Relaxed structures from a DFT study of cyclo[CH(SiI2)CHCHCHCH] adsorbed on Si-terminated NbSi2(10-12)

They can include metastable forms and reference structures, such as a clean host or a free molecule. Learned potentials proposed many of the starting structures, and made any amorphous part.

A slab (C5H5I2Nb27Si61), relaxed in rev-vdW-DF2 with the first 45 atoms held:
100
Lattice="14.3393 0 0 -4.658 10.7008 0 0 0 25" pbc="T T F"
Si 10.837 1.617 6
Si 6.56 2.243 6.037
Si -0.275 5.184 6
Si 9.787 5.81 6.037
Si 2.952 8.751 6
Si -1.325 9.377 6.037
Si 13.782 0.504 6.487
Si 2.67 4.071 6.487
Si 5.897 7.638 6.487
Nb 8.364 0.541 6.881
Si 4.105 1.081 6.863
Nb 11.592 4.108 6.881
Si 7.332 4.648 6.863
Nb 0.479 7.674 6.881
Si 10.559 8.215 6.863
Nb 0.284 2.986 7.313
Nb 3.511 6.553 7.313
Nb 6.738 10.12 7.313
Nb 1.702 0.082 7.744
Nb 4.929 3.648 7.744
Nb 8.156 7.215 7.744
Si 9.119 3.031 7.763
Si -1.993 6.598 7.763
Si 1.234 10.165 7.763
Si 12.238 1.901 8.138
Si 1.126 5.468 8.138
Si 4.353 9.035 8.138
Si 6.803 2.023 8.588
Si 2.526 2.649 8.626
Si 10.03 5.59 8.588
Si 5.753 6.216 8.626
Si -1.082 9.157 8.588
Si 8.981 9.783 8.626
Si 9.748 0.911 9.076
Si -1.364 4.478 9.076
Si 1.863 8.045 9.076
Nb 4.331 0.947 9.47
Si 0.071 1.487 9.451
Nb 7.558 4.514 9.47
Si 3.298 5.054 9.451
Nb 10.785 8.081 9.47
Si 6.525 8.621 9.451
Nb 10.589 3.393 9.901
Nb -0.523 6.96 9.901
Nb 2.704 10.526 9.901
Nb 12.012 0.494 10.304
Si 5.084 3.427 10.316
Nb 0.898 4.062 10.306
Si 8.321 6.993 10.335
Nb 4.117 7.626 10.307
Si -2.792 10.567 10.338
Si 8.221 2.302 10.698
Si 11.441 5.872 10.707
Si 0.336 9.422 10.733
Si 2.723 2.414 11.243
Si 12.822 3.078 11.175
Si 5.944 5.984 11.206
Si 1.73 6.633 11.153
Si 4.947 10.21 11.18
Si 9.172 9.545 11.302
Si 5.731 1.338 11.665
Si 8.925 4.892 11.713
Si -2.185 8.446 11.807
Nb 0.293 1.42 11.999
Nb 3.546 4.935 12.026
Nb 6.742 8.518 12.03
Si 10.451 1.896 12.209
Si -0.642 5.46 12.232
Si 2.601 9.014 12.209
Nb 6.586 3.765 12.398
Nb 3.394 0.185 12.488
Nb 9.783 7.293 12.461
Nb 11.192 4.443 12.831
Si 12.246 0.235 12.932
Nb 7.982 0.904 12.868
Si 4.395 7.364 12.946
Nb 0.15 8.028 12.906
Si 1.139 3.746 12.956
Si 4.216 2.655 13.181
Si 7.323 6.195 13.176
Si -3.681 9.962 13.229
Si 1.73 6.086 13.509
Si 12.8 2.595 13.576
Si 8.932 3.297 13.605
Si 4.912 9.732 13.581
Si 1.111 10.482 13.557
Si -2.181 6.827 13.651
H 8.255 8.267 14.949
C 9.341 8.225 15.004
C 10.207 9.446 15.049
Si -1.442 10.108 15.009
C 10.083 7.096 15.226
H 9.682 6.089 15.35
C -2.796 7.434 15.405
H 9.758 10.309 15.563
C -2.82 8.952 15.699
I 0.55 8.568 15.897
H -2.286 6.852 16.187
I 3.072 1.321 16.674
H -2.861 9.099 16.795

A slab (C5H5I2Nb27Si61), relaxed in rev-vdW-DF2 with the first 45 atoms held:
100
Lattice="14.3393 0 0 -4.658 10.7008 0 0 0 25" pbc="T T F"
Si 10.837 1.617 6
Si 6.56 2.243 6.037
Si -0.275 5.184 6
Si 9.787 5.81 6.037
Si 2.952 8.751 6
Si -1.325 9.377 6.037
Si 13.782 0.504 6.487
Si 2.67 4.071 6.487
Si 5.897 7.638 6.487
Nb 8.364 0.541 6.881
Si 4.105 1.081 6.863
Nb 11.592 4.108 6.881
Si 7.332 4.648 6.863
Nb 0.479 7.674 6.881
Si 10.559 8.215 6.863
Nb 0.284 2.986 7.313
Nb 3.511 6.553 7.313
Nb 6.738 10.12 7.313
Nb 1.702 0.082 7.744
Nb 4.929 3.648 7.744
Nb 8.156 7.215 7.744
Si 9.119 3.031 7.763
Si -1.993 6.598 7.763
Si 1.234 10.165 7.763
Si 12.238 1.901 8.138
Si 1.126 5.468 8.138
Si 4.353 9.035 8.138
Si 6.803 2.023 8.588
Si 2.526 2.649 8.626
Si 10.03 5.59 8.588
Si 5.753 6.216 8.626
Si -1.082 9.157 8.588
Si 8.981 9.783 8.626
Si 9.748 0.911 9.076
Si -1.364 4.478 9.076
Si 1.863 8.045 9.076
Nb 4.331 0.947 9.47
Si 0.071 1.487 9.451
Nb 7.558 4.514 9.47
Si 3.298 5.054 9.451
Nb 10.785 8.081 9.47
Si 6.525 8.621 9.451
Nb 10.589 3.393 9.901
Nb -0.523 6.96 9.901
Nb 2.704 10.526 9.901
Nb 11.998 0.493 10.306
Si 5.107 3.431 10.331
Nb 0.893 4.059 10.304
Si 8.305 6.997 10.316
Nb 4.124 7.629 10.313
Si -2.834 10.552 10.3
Si 8.217 2.31 10.72
Si 11.45 5.869 10.705
Si 0.35 9.415 10.714
Si 1.727 6.616 11.148
Si 2.712 2.426 11.205
Si 12.839 3.058 11.172
Si 5.957 5.988 11.249
Si 9.175 9.565 11.215
Si 4.947 10.192 11.17
Si 8.935 4.919 11.703
Si -2.175 8.466 11.689
Si 5.688 1.329 11.773
Nb 0.301 1.378 12.016
Nb 3.538 4.932 12.027
Nb 6.76 8.512 12.041
Si 10.473 1.873 12.18
Si -0.625 5.424 12.224
Si 2.565 9.05 12.24
Nb 3.306 0.196 12.376
Nb 6.604 3.773 12.433
Nb 9.784 7.357 12.414
Nb 11.202 4.418 12.837
Si 12.288 0.213 12.95
Nb 7.972 0.922 12.879
Si 1.195 3.745 12.95
Nb 0.084 7.968 12.858
Si 4.386 7.35 12.956
Si 7.402 6.212 13.219
Si -3.73 9.772 13.218
Si 4.112 2.675 13.308
Si 9.014 3.315 13.55
Si 1.791 6.188 13.522
Si -2.262 6.759 13.507
Si 12.816 2.576 13.569
Si 4.938 9.748 13.557
Si 0.912 10.302 13.614
Si 2.937 0.533 14.812
H 6.619 3.61 14.975
C 6.119 2.635 15.094
H 7.846 1.281 15.24
C 6.749 1.419 15.186
C 4.658 2.493 15.274
C 5.751 0.333 15.427
I -1.082 7.846 15.615
C 4.46 1.069 15.845
H 4.151 3.303 15.815
H 1.412 10.233 16.11
I 1.011 1.13 16.315
H 4.298 1.069 16.935

A slab (C5H5I2Nb27Si61), relaxed in rev-vdW-DF2 with the first 45 atoms held:
100
Lattice="14.3393 0 0 -4.658 10.7008 0 0 0 25" pbc="T T F"
Si 10.837 1.617 6
Si 6.56 2.243 6.037
Si -0.275 5.184 6
Si 9.787 5.81 6.037
Si 2.952 8.751 6
Si -1.325 9.377 6.037
Si 13.782 0.504 6.487
Si 2.67 4.071 6.487
Si 5.897 7.638 6.487
Nb 8.364 0.541 6.881
Si 4.105 1.081 6.863
Nb 11.592 4.108 6.881
Si 7.332 4.648 6.863
Nb 0.479 7.674 6.881
Si 10.559 8.215 6.863
Nb 0.284 2.986 7.313
Nb 3.511 6.553 7.313
Nb 6.738 10.12 7.313
Nb 1.702 0.082 7.744
Nb 4.929 3.648 7.744
Nb 8.156 7.215 7.744
Si 9.119 3.031 7.763
Si -1.993 6.598 7.763
Si 1.234 10.165 7.763
Si 12.238 1.901 8.138
Si 1.126 5.468 8.138
Si 4.353 9.035 8.138
Si 6.803 2.023 8.588
Si 2.526 2.649 8.626
Si 10.03 5.59 8.588
Si 5.753 6.216 8.626
Si -1.082 9.157 8.588
Si 8.981 9.783 8.626
Si 9.748 0.911 9.076
Si -1.364 4.478 9.076
Si 1.863 8.045 9.076
Nb 4.331 0.947 9.47
Si 0.071 1.487 9.451
Nb 7.558 4.514 9.47
Si 3.298 5.054 9.451
Nb 10.785 8.081 9.47
Si 6.525 8.621 9.451
Nb 10.589 3.393 9.901
Nb -0.523 6.96 9.901
Nb 2.704 10.526 9.901
Nb 12.012 0.491 10.303
Si 5.091 3.442 10.323
Nb 0.897 4.064 10.293
Si 8.325 6.995 10.334
Nb 4.115 7.625 10.301
Si -2.785 10.562 10.358
Si 8.227 2.302 10.694
Si 11.437 5.87 10.706
Si 0.335 9.428 10.75
Si 12.826 3.07 11.173
Si 5.944 5.986 11.209
Si 1.724 6.633 11.15
Si 4.948 10.209 11.17
Si 2.697 2.422 11.265
Si 9.167 9.535 11.302
Si 5.735 1.314 11.664
Si 8.937 4.897 11.714
Si -2.172 8.429 11.751
Nb 0.287 1.401 11.996
Nb 3.528 4.967 12.004
Nb 6.736 8.511 12.031
Si 10.455 1.89 12.202
Si -0.668 5.457 12.201
Si 2.59 9.015 12.194
Nb 6.618 3.765 12.394
Nb 9.796 7.299 12.452
Nb 3.356 0.212 12.572
Nb 11.199 4.427 12.818
Si 12.24 0.226 12.937
Nb 7.979 0.899 12.858
Si 1.055 3.745 12.933
Si 4.377 7.379 12.941
Nb 0.137 8.007 12.924
Si 4.307 2.776 13.101
Si 7.333 6.196 13.174
Si -3.725 9.947 13.269
Si 1.681 6.021 13.517
Si 12.779 2.566 13.583
Si 8.95 3.291 13.6
Si 4.928 9.74 13.573
Si 1.137 10.496 13.573
Si -2.197 6.769 13.707
Si -1.376 9.287 14.554
H 8.236 8.34 14.916
C 9.311 8.222 15.035
C 10.249 9.386 15.117
C 9.959 7.037 15.249
I 3.159 1.718 15.269
H 9.485 6.058 15.312
C -2.916 7.256 15.496
C -2.793 8.782 15.716
H 9.862 10.248 15.68
I 0.762 8.573 15.964
H -2.469 6.639 16.288
H -2.647 9.057 16.772
